Relaxed structures: P2/c ZnWO4(010) on P3221 SiO2(01-11)

3 cells of ZnWO4(010) on 2 of SiO2(01-11), with [001] along [2-1-10]; the film is strained by −0.6% and −2.3% in the plane and +1.7% along its normal. The learned potential PET-MAD placed the film on the substrate, for up to three pairs of terminations. DFT then relaxed up to 6 Å on each side of the interface, with the rest of the substrate held and the rest of the film rigid, and the same atoms of each slab alone.

The strained slab of P2/c ZnWO4(010) alone (96 O, 24 W and 24 Zn atoms), relaxed in r2SCAN+rVV10:
144
Lattice="4.874 0 0 0 13.6808 0 0 0 35.84" pbc="T T F"
O 4.727 1.398 7.062
O 2.951 3.621 7.061
O 4.727 5.958 7.062
O 2.951 8.181 7.061
O 4.727 10.518 7.062
O 2.951 12.741 7.061
Zn 1.402 0.229 7.556
Zn 1.402 4.789 7.556
Zn 1.402 9.349 7.556
W 3.839 2.51 8.136
W 3.839 7.07 8.136
W 3.839 11.63 8.136
O 2.342 1.481 8.671
O 0.462 3.538 8.671
O 2.342 6.041 8.671
O 0.462 8.098 8.671
O 2.342 10.602 8.671
O 0.462 12.658 8.671
O 4.753 1.499 9.837
O 2.926 3.519 9.836
O 4.753 6.059 9.837
O 2.926 8.079 9.836
O 4.753 10.619 9.837
O 2.926 12.64 9.836
W 1.402 2.508 10.317
W 1.402 7.069 10.317
W 1.402 11.629 10.317
Zn 3.84 0.228 11.107
Zn 3.84 4.788 11.107
Zn 3.84 9.348 11.107
O 2.153 1.339 11.437
O 0.653 3.678 11.437
O 2.153 5.899 11.437
O 0.653 8.239 11.437
O 2.153 10.46 11.436
O 0.653 12.799 11.437
O 4.58 1.346 12.843
O 3.104 3.671 12.841
O 4.58 5.906 12.843
O 3.104 8.232 12.841
O 4.58 10.467 12.843
O 3.104 12.792 12.841
Zn 1.402 0.224 13.147
Zn 1.402 4.784 13.147
Zn 1.402 9.345 13.147
W 3.839 2.507 13.983
W 3.839 7.067 13.983
W 3.839 11.627 13.983
O 2.301 1.489 14.43
O 0.502 3.524 14.434
O 2.301 6.049 14.43
O 0.502 8.085 14.434
O 2.301 10.61 14.43
O 0.502 12.645 14.434
O 4.738 1.488 15.627
O 2.939 3.522 15.624
O 4.738 6.048 15.627
O 2.939 8.083 15.624
O 4.738 10.609 15.627
O 2.939 12.643 15.624
W 1.401 2.506 16.075
W 1.401 7.066 16.075
W 1.401 11.627 16.075
Zn 3.839 0.224 16.911
Zn 3.839 4.784 16.911
Zn 3.839 9.345 16.911
O 2.143 1.345 17.214
O 0.666 3.669 17.218
O 2.143 5.905 17.214
O 0.666 8.229 17.218
O 2.143 10.466 17.214
O 0.666 12.79 17.218
O 4.58 1.346 18.626
O 3.104 3.671 18.624
O 4.58 5.906 18.626
O 3.104 8.232 18.624
O 4.58 10.467 18.626
O 3.104 12.792 18.624
Zn 1.402 0.224 18.93
Zn 1.402 4.784 18.93
Zn 1.402 9.345 18.93
W 3.839 2.507 19.766
W 3.839 7.067 19.766
W 3.839 11.627 19.766
O 2.301 1.489 20.213
O 0.502 3.524 20.217
O 2.301 6.049 20.213
O 0.502 8.085 20.217
O 2.301 10.61 20.213
O 0.502 12.645 20.217
O 4.738 1.488 21.41
O 2.939 3.522 21.407
O 4.738 6.048 21.41
O 2.939 8.083 21.407
O 4.738 10.609 21.41
O 2.939 12.643 21.407
W 1.401 2.506 21.858
W 1.401 7.066 21.858
W 1.401 11.627 21.858
Zn 3.839 0.224 22.694
Zn 3.839 4.784 22.694
Zn 3.839 9.345 22.694
O 2.143 1.345 22.997
O 0.666 3.669 23.002
O 2.143 5.905 22.997
O 0.666 8.229 23.002
O 2.143 10.466 22.997
O 0.666 12.79 23.002
O 4.588 1.336 24.398
O 3.092 3.681 24.397
O 4.588 5.896 24.398
O 3.092 8.241 24.397
O 4.588 10.457 24.398
O 3.092 12.801 24.397
Zn 1.401 0.225 24.73
Zn 1.401 4.786 24.73
Zn 1.401 9.346 24.73
W 3.839 2.507 25.515
W 3.839 7.068 25.515
W 3.839 11.628 25.515
O 2.318 1.496 25.995
O 0.483 3.52 25.998
O 2.318 6.056 25.995
O 0.483 8.08 25.998
O 2.318 10.617 25.995
O 0.483 12.641 25.998
O 4.782 1.478 27.166
O 2.895 3.535 27.166
O 4.782 6.039 27.166
O 2.895 8.096 27.166
O 4.782 10.599 27.166
O 2.895 12.656 27.166
W 1.403 2.506 27.705
W 1.403 7.066 27.705
W 1.403 11.627 27.705
Zn 3.839 0.227 28.274
Zn 3.839 4.787 28.274
Zn 3.839 9.347 28.274
O 2.302 1.398 28.773
O 0.506 3.617 28.773
O 2.302 5.958 28.773
O 0.506 8.177 28.773
O 2.302 10.519 28.773
O 0.506 12.737 28.773
